Relaxed surfaces of ScGa3O6 (R-3)

Miller indices refer to the conventional cell with roughly a = 5.1 Å, c = 27.3 Å. A slab's termination, or an adsorbate's site, needn't be the most stable one. Unless it was free, the lattice is the bulk crystal's, which may come from another functional.

A (2 -1 -1 12) slab (42 Ga, 84 O and 14 Sc atoms), relaxed in r2SCAN:
140
Lattice="8.7853 0 0 2.9284 13.6302 0 0 0 27.8324" pbc="T T F"
O 7.562 1.848 7.635
O 5.753 12.804 8.315
O 3.146 6.704 8.392
O 2.862 10.12 8.375
O 3.002 12.865 8.399
Sc 10.144 11.738 8.463
O 6.015 6.304 8.612
O 8.914 13.256 8.628
Ga 6.093 1.633 8.669
Ga 8.698 1.033 8.818
O 8.823 4.325 8.813
Ga 4.308 5.339 8.848
Sc 4.507 11.453 8.784
Ga 2.904 8.411 8.877
O 5.918 9.803 8.924
O 5.681 3.725 9.054
O 3.103 3.91 9.208
Ga 7.173 4.819 9.223
O 8.967 10.302 9.346
Ga 5.894 7.988 9.39
Sc 2.956 0.174 9.875
O 4.617 1.452 9.929
O 1.373 1.666 9.876
Ga 1.368 3.788 9.939
Ga 7.291 10.32 10.13
O 7.305 1.266 10.186
O 4.241 8.164 10.34
O 10.392 8.172 10.292
O 7.43 8.239 10.418
Ga 4.344 3.24 10.582
Ga 8.853 7.064 10.688
O 10.402 11.936 10.658
O 4.541 12.22 10.747
Sc 8.85 13.287 10.669
O 4.405 5.504 10.823
O 7.172 12.12 10.761
O 1.356 5.633 10.906
Ga 10.082 10.016 10.92
O 7.451 5.593 10.977
Ga 2.942 6.659 11.023
O 8.961 3.331 11.747
O 2.856 3.183 11.762
Sc 7.286 2.155 11.929
O 5.759 3.505 11.944
O 6.005 9.981 11.881
Ga 3.035 12.243 11.905
O 2.921 10.142 12.02
Ga 5.851 5.54 12.122
Ga 4.426 8.94 12.127
O 8.62 9.984 12.067
Sc 1.505 1.676 12.238
O 3.019 0.314 12.266
Ga 5.907 11.902 12.273
O 8.653 0.453 12.451
O 5.969 0.56 12.546
Ga 8.768 5.058 12.505
O 8.764 7.277 12.58
O 5.746 7.422 12.643
Ga 7.295 8.594 12.615
O 3.034 7.434 12.702
O 4.314 11.88 13.439
O 10.375 11.887 13.511
Ga 4.381 0.495 13.597
Sc 2.938 3.989 13.586
O 7.223 5.098 13.627
O 4.566 5.222 13.638
O 1.391 5.317 13.739
O 7.317 12.053 13.682
Ga 8.807 10.8 13.769
Ga 10.222 7.429 13.855
Ga 7.349 0.121 13.978
O 7.394 2.233 14.093
O 4.396 9.127 14.15
Ga 2.907 10.38 14.063
O 4.219 2.328 14.195
O 1.562 2.452 14.205
Sc 5.847 3.561 14.247
Ga 4.404 7.055 14.235
O 10.124 9.293 14.321
O 7.4 9.3 14.393
O 5.752 0.116 15.13
O 3.039 0.128 15.189
Ga 4.419 12.586 15.217
O 8.806 0.273 15.252
Ga 8.802 2.492 15.327
O 2.816 6.99 15.287
O 8.917 7.097 15.381
Sc 7.28 5.874 15.594
O 5.766 7.236 15.567
Ga 5.806 9.278 15.56
Ga 2.934 2.01 15.711
Ga 7.287 12.24 15.706
O 8.792 11.038 15.812
O 3.093 11.196 15.765
O 3.026 4.045 15.888
Sc 1.5 5.395 15.903
Ga 8.679 8.937 15.928
O 5.708 11.199 15.951
O 8.609 4.219 16.085
O 5.93 4.367 16.07
Ga 5.843 0.891 16.809
O 7.43 1.917 16.926
O 1.334 1.957 16.855
Ga 10.417 11.164 16.912
O 4.381 2.046 17.009
Ga 8.717 0.486 17.144
O 7.173 8.96 17.086
O 4.541 9.06 17.071
Ga 4.441 4.31 17.25
Sc 2.864 7.893 17.163
O 10.097 9.244 17.175
O 4.284 12.941 17.414
O 7.472 13.016 17.493
O 10.107 13.009 17.54
O 1.48 6.284 17.646
Ga 4.423 10.86 17.702
Ga 7.417 3.762 17.893
O 4.169 6.098 17.904
O 7.413 5.884 17.957
Sc 5.829 7.376 17.957
Ga 5.819 13.192 18.442
O 2.747 10.878 18.486
Ga 1.612 2.731 18.609
O 5.683 3.64 18.625
O 3.104 3.825 18.778
O 5.795 11.378 18.908
Ga 4.477 2.211 18.984
O 8.748 3.225 19.019
Ga 8.873 6.517 19.014
Sc 7.206 9.727 19.048
Ga 8.81 12.769 18.956
O 2.77 1.246 19.22
Ga 2.692 5.917 19.163
O 2.8 7.925 19.204
O 5.64 0.846 19.441
O 8.711 8.315 19.433
Sc 10.355 9.442 19.369
O 5.961 8.376 19.518
O 8.852 11.06 19.458
O 10.009 5.702 20.197
